Relaxed surfaces of TmLa17Sc6O36 (P1)

Miller indices refer to the conventional cell with roughly a = 10.0 Å, b = 10.0 Å, c = 11.4 Å, alpha = 90.0°, beta = 90.0°, gamma = 120.0°. A slab's termination, or an adsorbate's site, needn't be the most stable one. Unless it was free, the lattice is the bulk crystal's, which may come from another functional.

A (001) slab (34 La, 72 O, 12 Sc and 2 Tm atoms), relaxed in r2SCAN with the first 42 atoms held:
120
Lattice="9.9704 0 0 -0.0162 17.2609 0 0 0 27.0275" pbc="T T F"
Sc 0.026 5.69 11.655
Sc 5.003 14.321 11.655
O 5.676 6.926 12.429
O 0.683 15.556 12.429
O 8.123 0.292 12.46
O 1.181 1.644 12.497
O 3.13 8.922 12.46
O 6.159 10.274 12.497
O 9.331 7.32 12.901
O 4.338 15.95 12.901
O 9.04 4.37 13.009
O 1.636 5.406 13.01
O 4.046 13.001 13.009
O 6.613 14.036 13.01
La 3.431 0.976 13.112
La 7.494 2.548 13.093
La 4.016 5.175 13.1
La 8.408 9.606 13.112
La 2.5 11.178 13.093
La 8.993 13.805 13.1
Sc 0.022 0.04 13.525
Sc 4.999 8.671 13.525
La 7.521 6.115 13.922
La 1.506 7.707 13.933
La 2.527 14.745 13.922
La 6.483 16.338 13.933
Tm 0.926 3.462 13.957
Tm 5.903 12.092 13.957
O 5.616 1.331 14.11
O 6.002 4.22 14.081
O 0.623 9.962 14.11
O 1.009 12.85 14.081
O 3.194 3.134 14.195
O 8.171 11.764 14.195
O 9.38 1.833 14.563
O 3.821 7.192 14.585
O 6.856 8.366 14.587
O 4.386 10.463 14.563
O 8.798 15.823 14.585
O 1.863 16.996 14.587
Sc 4.993 2.895 15.405
Sc -0.001 11.526 15.405
Sc 0.037 0.018 7.901
O 5.729 1.054 8.85
O 9.361 1.564 8.797
O 3.094 3.062 8.795
O 6.117 4.352 8.791
O 0.756 9.781 8.844
O 8.089 11.78 8.81
O 1.113 13.09 8.798
O 8.931 15.965 8.768
O 1.669 17.031 8.822
O 3.824 7.109 9.236
La 8.245 3.845 9.301
La 2.549 5.294 9.329
O 4.261 10.421 9.263
La 3.292 12.429 9.297
La 7.514 13.855 9.254
O 6.936 8.387 9.367
La 4.139 16.798 9.406
La 9.176 8.208 9.515
Sc 4.96 2.902 9.653
Sc 0.024 11.483 9.68
La 5.889 6.458 10.082
La 2.665 8.959 10.077
La 6.44 10.539 10.101
La 7.517 0.321 10.167
La 1.526 2.023 10.183
O 0.571 4.136 10.25
O 5.592 12.92 10.185
La 0.94 14.935 10.162
O 8.319 5.901 10.331
O 3.3 14.684 10.349
O 6.072 15.726 10.336
O 1.097 6.986 10.383
O 3.754 1.267 10.82
O 7.016 2.597 10.794
O 9.133 13.463 10.805
O 4.195 4.545 10.855
O 8.878 10.074 10.9
O 1.91 11.401 10.853
O 0.742 4.142 16.005
O 5.747 12.552 16.048
O 7.967 6.077 16.214
O 1.243 7.46 16.223
O 3.058 14.568 16.166
O 6.071 15.941 16.157
O 3.963 1.635 16.724
O 6.63 2.729 16.746
O 4.454 4.573 16.689
O 1.678 11.189 16.711
O 8.934 10.176 16.769
La 4.042 10.997 16.818
O 9.384 13.034 16.765
La 9.068 2.213 16.904
La 3.48 6.692 16.87
La 7.476 8.337 16.868
La 8.526 15.441 16.961
La 2.333 16.956 16.97
Sc 0.019 5.762 17.304
Sc 4.955 14.454 17.293
La 2.428 3.386 17.478
La 7.414 12.089 17.556
O 8.053 0.298 17.732
La 5.802 0.448 17.671
O 1.169 1.569 17.713
La 6.719 4.821 17.699
La 0.853 9.11 17.737
La 1.689 13.494 17.703
O 0.73 15.498 17.81
O 1.895 5.578 18.146
O 6.864 14.135 18.147
O 8.857 4.305 18.171
O 5.627 7.122 18.249
O 9.239 7.567 18.192
O 3.333 8.905 18.245
O 6.03 9.987 18.185
O 3.886 12.83 18.165
O 4.221 16.108 18.216
Sc 5.004 8.693 19.124

A (001) slab (17 La, 36 O, 6 Sc and 1 Tm atoms), relaxed in r2SCAN with the first 20 atoms held:
60
Lattice="9.9627 0 0 -4.9809 8.6371 0 0 0 26.2213" pbc="T T F"
Sc 0.04 5.817 11.655
O 1.127 1.457 12.429
O 7.948 0.202 12.497
O 5.652 6.891 12.46
O -1.04 4.426 12.901
O 1.661 5.647 13.009
O -0.518 7.354 13.01
La 3.474 0.893 13.1
La 7.403 2.485 13.112
La 4.012 5.219 13.093
Sc 4.936 8.636 13.525
La 0.909 3.46 13.922
La -2.447 6.091 13.933
Tm 1.52 7.71 13.957
O 3.309 3.091 14.081
O 6.004 4.2 14.11
O 5.653 1.201 14.195
O -0.709 1.76 14.587
O 3.689 7.21 14.563
O -3.158 8.354 14.585
Sc 9.931 0.033 7.961
O 3.095 3.125 8.749
O 5.701 1.104 8.752
O 6.179 4.402 8.806
O -3.337 8.427 8.844
O -0.653 1.568 8.915
O 3.945 7.319 8.86
La 2.538 5.253 9.239
La -0.854 8.211 9.236
La -1.69 3.818 9.412
Sc 4.989 2.871 9.591
O 1.036 7.054 10.129
La 1.525 1.992 10.232
O 0.644 4.204 10.23
O -1.671 6.068 10.243
La 5.93 6.349 10.228
La 7.445 0.289 10.253
O 3.774 1.269 10.715
O 4.185 4.747 10.711
O 6.907 2.591 10.751
Sc 4.947 2.901 15.536
O 1.068 7.269 15.952
O 0.765 3.973 16.087
O -1.969 5.916 16.088
O 3.866 1.609 16.702
O 6.589 2.648 16.735
O 4.338 4.443 16.71
La -0.929 2.195 17.018
La 3.491 6.758 16.963
La -2.701 8.33 17.014
Sc -0.038 5.749 17.22
La 5.764 0.378 17.538
O 8 0.247 17.744
La 2.392 3.408 17.724
La 6.676 4.831 17.729
O 1.141 1.544 17.843
O 5.674 6.844 17.793
O 1.813 5.587 18.132
O -0.797 7.466 18.109
O -1.119 4.25 18.17

A (10-2) slab (51 La, 108 O, 18 Sc and 3 Tm atoms), relaxed in r2SCAN with the first 102 atoms held:
180
Lattice="9.9709 0 0 -0.0249 20.6451 0 0 0 32.5652" pbc="T T F"
La 6.522 4.289 12.413
La 6.51 18.03 12.394
La 6.51 11.155 12.455
O 1.875 10.288 12.58
O 1.81 17.147 12.606
O 1.852 3.292 12.714
O 6.654 6.681 12.759
O 6.641 13.546 12.795
O 6.623 20.454 12.778
La 9.041 0.016 13.127
La 9.041 6.865 13.106
La 9.023 13.754 13.074
O 8.778 18.169 13.244
O 8.795 4.395 13.287
La 2.519 5.576 13.338
O 8.802 11.268 13.292
La 2.542 12.54 13.276
O 3.963 14.539 13.337
La 2.494 19.447 13.322
O 3.874 0.852 13.366
O 3.93 7.584 13.367
O 1.128 0.374 14.47
O 1.033 7.086 14.525
La 2.446 9.086 14.542
O 1.035 13.996 14.485
Tm 2.455 2.221 14.556
O 6.157 3.437 14.605
O 6.138 10.293 14.642
La 2.445 15.983 14.561
O 6.126 17.181 14.584
La 5.861 0.985 14.752
La 5.89 7.822 14.771
La 5.903 14.708 14.792
O 8.302 1.157 15.119
O 8.284 8.005 15.103
O 8.288 14.915 15.088
O 3.105 4.331 15.225
O 3.128 11.339 15.258
O 3.095 18.235 15.28
La 8.425 17.312 15.426
La 8.439 3.531 15.464
La 8.413 10.396 15.495
O 0.738 2.659 15.983
O 0.633 9.528 16.083
O 0.615 16.411 16.108
O 4.156 1.99 16.155
Sc 0.075 0.67 16.291
Sc 4.963 4.065 16.294
Sc 9.96 7.519 16.324
O 4.238 8.894 16.25
Sc 9.947 14.388 16.308
O 4.271 15.79 16.26
Sc 4.971 17.845 16.317
O 5.654 6.117 16.38
Sc 4.971 10.925 16.353
O 5.699 12.963 16.404
O 5.671 19.896 16.375
O 9.318 12.368 16.539
O 9.354 19.288 16.474
O 9.318 5.506 16.581
La 1.542 4.583 17.154
La 1.529 11.487 17.173
La 1.517 18.354 17.215
O 6.853 17.487 17.34
O 6.813 3.7 17.366
O 1.655 7.007 17.538
O 6.829 10.491 17.475
O 1.661 13.88 17.519
O 1.673 0.1 17.555
La 4.055 0.308 17.835
La 4.048 7.214 17.887
La 4.048 14.063 17.867
O 3.81 4.722 18.005
O 3.802 11.593 18.048
La 7.519 19.738 18.036
O 8.966 1.093 18.097
La 7.497 6.001 18.083
O 8.852 8.051 18.126
La 7.497 12.775 18.098
O 8.907 14.783 18.127
O 3.809 18.467 18.052
O 6.038 0.55 19.245
O 6.106 7.572 19.231
La 7.448 2.537 19.321
O 1.158 3.735 19.344
Tm 7.433 9.419 19.317
O 6.011 14.285 19.285
La 7.423 16.284 19.302
O 1.164 10.636 19.366
O 1.145 17.491 19.402
La 0.868 8.183 19.512
La 0.897 15.02 19.531
La 0.935 1.262 19.552
O 3.32 1.469 19.848
O 3.309 8.356 19.879
O 3.291 15.203 19.863
O 8.098 4.789 20.04
O 8.083 11.529 19.985
O 8.106 18.537 20.018
La 3.457 3.866 20.186
La 3.446 10.729 20.224
La 3.42 17.594 20.255
O 6.772 3.433 8.134
La 7.525 5.41 8.697
O 8.953 7.328 8.74
O 8.937 0.456 8.896
La 7.488 1.982 9.617
O 6.193 6.844 9.833
La 7.53 8.833 9.863
O 1.141 9.932 9.926
O 1.2 16.879 9.929
La 0.833 0.669 9.971
O 1.173 3.064 9.969
La 0.925 7.536 9.994
La 0.924 14.552 10.091
O 3.281 0.887 10.454
O 8.167 4.15 10.546
O 3.211 7.84 10.457
O 3.146 14.775 10.528
O 8.082 10.952 10.635
La 3.395 17.084 10.599
La 3.309 3.222 10.665
La 3.293 10.108 10.681
O 5.615 2.26 11.257
O 5.563 9.268 11.261
O 5.467 16.21 11.311
Sc 4.922 7.198 11.412
O 9.271 8.554 11.483
Sc 9.916 10.639 11.494
Sc 4.803 0.446 11.647
O 9.296 1.687 11.566
Sc 0.013 3.71 11.581
O 0.744 5.792 11.645
O 4.347 12.198 11.649
O 0.726 12.78 11.57
Sc 4.888 14.224 11.627
O 9.446 15.519 11.561
Sc 0.184 17.472 11.629
O 4.319 5.125 11.741
O 0.704 19.53 11.673
O 4.369 18.977 11.762
O 5.735 9.757 20.838
Sc 5.164 7.746 20.947
O 9.082 9.109 20.939
O 5.628 16.761 20.886
Sc 5.147 0.805 21.01
O 9.254 2.407 20.995
O 5.558 2.921 20.958
Sc 9.75 4.468 20.993
O 0.47 6.422 21.032
O 9.189 16.054 20.999
O 4.588 5.728 21.094
Sc 0.027 11.275 21.118
Sc 9.917 18.156 21.094
O 0.63 20.175 21.091
O 0.674 13.337 21.162
Sc 5.023 14.698 21.224
O 4.365 12.623 21.441
O 4.308 19.63 21.463
La 6.678 11.777 21.886
O 1.836 10.947 22.029
La 6.635 18.636 22.034
O 6.721 0.316 22.133
La 6.531 4.835 22.065
O 6.752 14.063 22.146
O 1.759 17.634 22.091
O 6.74 7.155 22.19
La 8.981 7.405 22.492
La 9.157 0.548 22.683
O 8.737 5.077 22.685
O 8.806 11.966 22.683
La 9.015 14.377 22.661
O 8.774 18.799 22.721
La 2.414 13.073 22.79
O 3.723 15.109 22.762
La 2.438 19.753 23.175
Tm 2.363 16.396 23.681
O 1.026 0.673 23.821
O 1.035 14.697 23.863
O 3.014 18.164 24.546

A (01-1) slab (34 La, 72 O, 12 Sc and 2 Tm atoms), relaxed in r2SCAN with the first 45 atoms held:
120
Lattice="9.9704 0 0 -4.9476 14.2714 0 0 0 28.5748" pbc="T T F"
O 4.372 4.429 11.91
O -0.608 9.154 11.887
O 4.413 13.922 11.891
O 3.825 1.126 12.614
O 3.866 10.626 12.745
La 1.575 0.233 12.776
La 6.535 5.007 12.845
O -1.137 5.843 12.781
La 1.559 9.768 12.815
O 8.109 3.075 12.851
O 3.157 7.864 12.895
O -1.82 12.58 12.876
Sc 0.024 4.085 13.307
Sc 5.015 8.89 13.328
Sc 0.037 13.611 13.273
O 6.854 0.34 13.715
O -3.079 9.883 13.746
O 1.181 2.328 13.834
La 3.463 3.182 13.757
O 1.883 5.125 13.76
La -1.505 7.956 13.787
O 1.215 11.873 13.814
La 3.53 12.704 13.796
O 6.146 7.126 13.868
O 5.631 3.767 14.706
O 0.651 8.558 14.709
O -4.295 13.294 14.727
La 7.454 2.206 15.048
La 2.499 7.032 15.083
La -2.485 11.753 15.073
O -0.689 3.861 15.347
O -0.64 13.433 15.326
O 4.306 8.78 15.422
O 3.318 2.684 16.147
O -1.651 7.486 16.169
O 3.4 12.054 16.189
La 0.935 2.302 16.312
La 5.919 7.163 16.335
La 1.02 11.842 16.319
O 8.915 0.877 16.449
O 3.969 5.717 16.465
O -0.966 10.485 16.49
Sc 5.002 3.875 16.734
Sc 0.043 8.629 16.748
Sc 5.01 13.306 16.778
O 1.024 9.176 8.024
O -4.067 14.108 8.037
O 6.009 4.405 8.081
La 2.475 7.62 8.126
La 7.471 2.871 8.171
La -2.488 12.68 8.232
O -0.662 4.12 8.596
O 4.278 8.874 8.611
O -0.683 13.907 8.746
O -1.698 7.869 9.434
O 3.258 12.652 9.421
La 1.05 2.663 9.468
O 3.329 2.976 9.523
O 3.904 6.106 9.549
La 5.978 7.471 9.497
O -1.051 10.98 9.538
La 0.961 12.342 9.507
O 8.902 1.434 9.624
Sc -0.041 9.072 9.693
Sc 4.885 13.813 9.732
Sc 4.924 4.231 9.751
O 6 2.35 10.039
O 1.106 7.205 10.017
O -3.914 11.979 9.986
La -0.897 5.786 10.233
La 4.052 10.566 10.213
Tm 4.09 1.093 10.336
O 1.859 0.669 10.532
O 6.697 5.494 10.604
O 1.679 10.331 10.583
O 0.759 4.202 11.322
O 5.719 8.984 11.322
O 0.683 13.809 11.303
La -2.421 10.687 11.429
La 7.497 1.188 11.47
La 2.562 5.949 11.472
La -0.86 5.422 17.03
La 4.122 0.657 17.057
Tm 4.148 10.175 17.066
O -3.988 11.506 17.142
O 6.061 2.123 17.188
O 1.08 6.877 17.197
O 1.87 9.745 17.326
O 1.714 0.206 17.413
O 6.704 5.039 17.384
O 0.773 3.923 18.039
O 5.669 8.764 18.002
O 0.818 13.44 18.05
La -2.389 10.389 18.534
La 7.601 0.868 18.572
La 2.625 5.626 18.578
O 4.341 3.901 18.938
O -0.631 8.68 18.913
O 4.391 13.425 18.939
La 1.689 9.216 19.513
O 3.877 10.23 19.518
La 6.642 4.458 19.558
La -3.296 13.981 19.612
O 3.882 0.676 19.725
O 8.237 2.76 19.742
O -1.098 5.444 19.689
O -1.717 12.267 19.715
O 3.245 7.516 19.801
Sc 5.093 8.418 19.842
Sc 0.126 3.642 19.883
Sc 0.155 13.132 19.887
O 6.222 6.642 20.282
O 1.234 1.869 20.389
O 1.253 11.356 20.368
O -3.148 9.273 20.544
La 3.269 2.75 20.646
O 1.865 4.503 20.572
La -1.721 7.518 20.598
La 3.295 12.233 20.596
O 1.903 13.99 20.569

A (-111) slab (34 La, 72 O, 12 Sc and 2 Tm atoms), relaxed in r2SCAN with the first 45 atoms held:
120
Lattice="9.9627 0 0 4.9417 14.2855 0 0 0 28.6058" pbc="T T F"
Sc 9.95 0.001 11.824
Sc 5.021 4.76 11.755
Sc 9.941 9.523 11.833
O 8.918 1.842 12.087
O 3.941 6.593 12.111
O 8.873 11.344 12.106
La 10.881 3.258 12.235
O 3.31 3.616 12.349
La 5.89 7.99 12.264
La 10.852 12.734 12.299
O 13.228 13.104 12.428
O 8.29 8.339 12.463
O 9.235 4.79 13.213
O 4.272 9.547 13.219
O 9.233 14.278 13.253
La 7.436 3.093 13.52
La 12.384 7.933 13.531
La 7.385 12.636 13.52
O 5.65 4.716 13.807
O 10.634 9.572 13.901
O 5.563 14.196 13.858
O 1.173 3.247 14.705
La 3.465 4.108 14.746
O 6.843 1.19 14.829
O 11.824 6.012 14.821
O 6.108 8.009 14.763
La 8.455 8.885 14.807
O 6.804 10.779 14.848
O 11.075 12.641 14.824
La 13.357 13.561 14.812
Sc 4.983 0.187 15.296
Sc 9.965 4.989 15.265
Sc 4.935 9.764 15.264
La 1.527 1.139 15.731
O 8.103 3.963 15.708
La 6.519 5.898 15.739
O 12.929 8.821 15.722
Tm 11.482 10.667 15.741
O 8.041 13.503 15.729
O 3.837 1.983 15.776
O 8.814 6.757 15.809
O 13.651 11.452 15.774
O 9.444 10.127 16.596
O 9.331 0.504 16.696
O 4.342 5.3 16.66
La 8.18 8.351 7.938
O 6.799 0.621 7.999
La 3.254 3.647 7.976
O 11.777 5.385 8.027
O 6.769 10.093 7.986
La 13.15 13.151 7.958
O 1.158 2.764 8.234
O 11.118 12.259 8.206
O 6.168 7.421 8.274
Sc 10.016 4.534 8.679
Sc 5.051 9.244 8.695
Sc 10.014 14.036 8.698
O 8.038 3.776 8.84
O 3.182 8.382 8.835
O 8.145 13.166 8.812
O 3.838 1.579 8.9
O 8.767 6.34 8.914
O 13.781 11.064 8.871
La 1.616 0.593 8.997
La 11.55 10.091 8.981
Tm 6.676 5.479 9.11
O 4.519 4.855 9.528
O 9.281 0.045 9.633
O 9.261 9.53 9.648
La 7.542 1.81 9.966
La 2.614 6.51 10.025
La 7.544 11.267 9.991
O 5.72 0.044 10.536
O 10.692 4.843 10.506
O 5.704 9.577 10.526
O 6.695 5.931 11.135
O 11.618 10.688 11.15
O 1.69 1.159 11.179
O 6.025 2.969 11.432
O 11.022 7.785 11.403
O 5.997 12.531 11.375
La 4.096 1.531 11.549
La 9.074 6.328 11.522
La 4.064 11.081 11.504
La 7.533 2.059 17.126
La 2.533 6.854 17.111
La 7.522 11.593 17.13
O 5.647 9.906 17.241
O 5.698 0.378 17.269
O 10.674 5.134 17.254
O 11.607 11.23 17.812
O 1.672 1.694 17.961
O 6.649 6.447 17.974
La 4.051 1.963 18.319
La 9.025 6.718 18.331
La 3.986 11.47 18.294
O 6.07 3.355 18.563
O 11.045 8.095 18.596
O 6.043 12.857 18.556
Sc 9.963 9.984 18.747
Sc 9.91 0.43 18.857
Sc 4.92 5.216 18.857
O 8.886 2.303 19.028
O 3.902 7.096 19.011
O 8.259 8.836 19.025
O 8.88 11.827 19.003
La 10.943 3.65 19.1
La 5.96 8.433 19.071
La 10.915 13.148 19.087
O 3.274 4.027 19.158
O 13.209 13.526 19.162
O 4.288 0.301 19.965
O 9.249 5.071 19.987
O 4.281 9.838 19.969
La 7.438 3.81 20.438
La 12.437 8.598 20.436
O 11.078 10.254 20.395
La 7.421 13.332 20.428
O 1.035 0.608 20.52
O 5.989 5.376 20.529

A (101) slab (34 La, 72 O, 12 Sc and 2 Tm atoms), relaxed in r2SCAN with the first 45 atoms held:
120
Lattice="9.9709 0 0 4.9834 14.3122 0 0 0 28.5134" pbc="T T F"
O 5.598 3.928 11.883
O 10.69 8.823 11.902
O 5.606 13.495 11.883
O 6.129 0.57 12.742
La 3.438 4.549 12.827
O 11.109 5.398 12.753
O 6.794 7.373 12.849
La 8.419 9.283 12.807
O 6.138 10.146 12.77
O 11.803 12.042 12.751
La 13.387 14.024 12.788
O 1.866 2.627 12.874
Sc 9.954 3.624 13.299
Sc 4.944 8.42 13.285
Sc 9.945 13.132 13.259
O 13.057 9.468 13.621
La 6.5 2.694 13.748
La 11.493 7.527 13.744
O 8.102 14.198 13.745
O 8.793 1.852 13.805
O 8.078 4.634 13.758
O 3.791 6.669 13.827
O 8.776 11.397 13.813
La 6.503 12.277 13.766
O 4.367 3.372 14.729
O 9.299 8.038 14.704
O 14.292 12.851 14.687
La 12.471 11.269 14.989
La 2.532 1.783 15.075
La 7.478 6.506 15.097
O 10.654 3.431 15.343
O 5.634 8.198 15.327
O 10.672 12.946 15.289
O 6.631 2.196 16.111
O 11.606 6.982 16.138
O 6.635 11.773 16.13
La 9.013 1.904 16.3
La 4.029 6.621 16.321
La 9.021 11.414 16.29
O 1.025 0.481 16.448
O 10.985 9.984 16.417
O 6.086 5.256 16.589
Sc 9.94 8.16 16.729
Sc 4.95 12.948 16.718
Sc 5.033 3.42 16.764
O 3.938 4.016 8.042
La 2.495 2.451 8.12
O 9.021 8.945 8.128
O 13.935 13.42 8.061
La 7.536 7.388 8.225
La 12.47 11.882 8.251
O 10.658 3.713 8.585
O 5.67 8.557 8.634
O 10.652 13.181 8.605
O 6.66 2.655 9.394
O 11.665 7.396 9.356
O 6.664 12.207 9.435
O 1.041 0.956 9.541
La 8.959 2.316 9.482
La 3.993 7.107 9.496
La 8.957 11.766 9.471
O 6.056 5.755 9.553
Sc 5.028 3.863 9.697
O 11.129 10.486 9.734
Sc 5.021 13.41 9.724
Sc 10.124 8.649 9.783
O 3.875 1.988 9.99
O 8.9 6.819 10.074
La 5.887 0.572 10.2
La 10.901 5.363 10.224
O 13.779 11.533 10.224
La 5.831 10.199 10.312
O 8.272 0.336 10.573
O 3.305 5.121 10.603
O 8.246 9.846 10.627
O 9.234 3.781 11.314
O 4.129 8.646 11.298
O 9.205 13.311 11.292
La 2.423 0.717 11.445
La 7.402 5.488 11.456
Tm 12.393 10.27 11.51
La 5.855 0.175 17.016
La 10.795 4.986 17.043
La 5.825 9.731 17.017
O 3.897 11.18 17.132
O 3.938 1.674 17.222
O 8.82 6.431 17.292
O 8.238 9.327 17.345
O 3.256 4.567 17.372
O 13.247 14.132 17.4
O 9.062 3.572 17.983
O 4.16 8.245 17.998
O 9.206 13.017 18.014
Tm 7.345 5.136 18.477
La 12.324 9.948 18.549
La 2.357 0.378 18.553
O 5.696 3.563 18.854
O 10.62 8.201 18.898
O 5.61 12.952 18.921
La 3.316 3.976 19.526
O 6.663 6.903 19.495
La 8.28 8.604 19.475
O 1.67 2.311 19.618
O 11.08 4.985 19.645
La 13.299 13.602 19.593
O 6.089 0.251 19.669
O 6.1 9.622 19.679
O 11.742 11.87 19.731
Sc 9.793 3.261 19.808
Sc 4.851 7.859 19.807
Sc 9.854 12.696 19.852
O 8.758 10.864 20.226
O 8.717 1.498 20.348
O 8.064 4.18 20.42
O 3.728 6.121 20.364
La 6.696 2.389 20.549
O 3.128 8.772 20.524
La 11.687 7.049 20.611
La 6.743 11.726 20.554
O 8.114 13.522 20.554
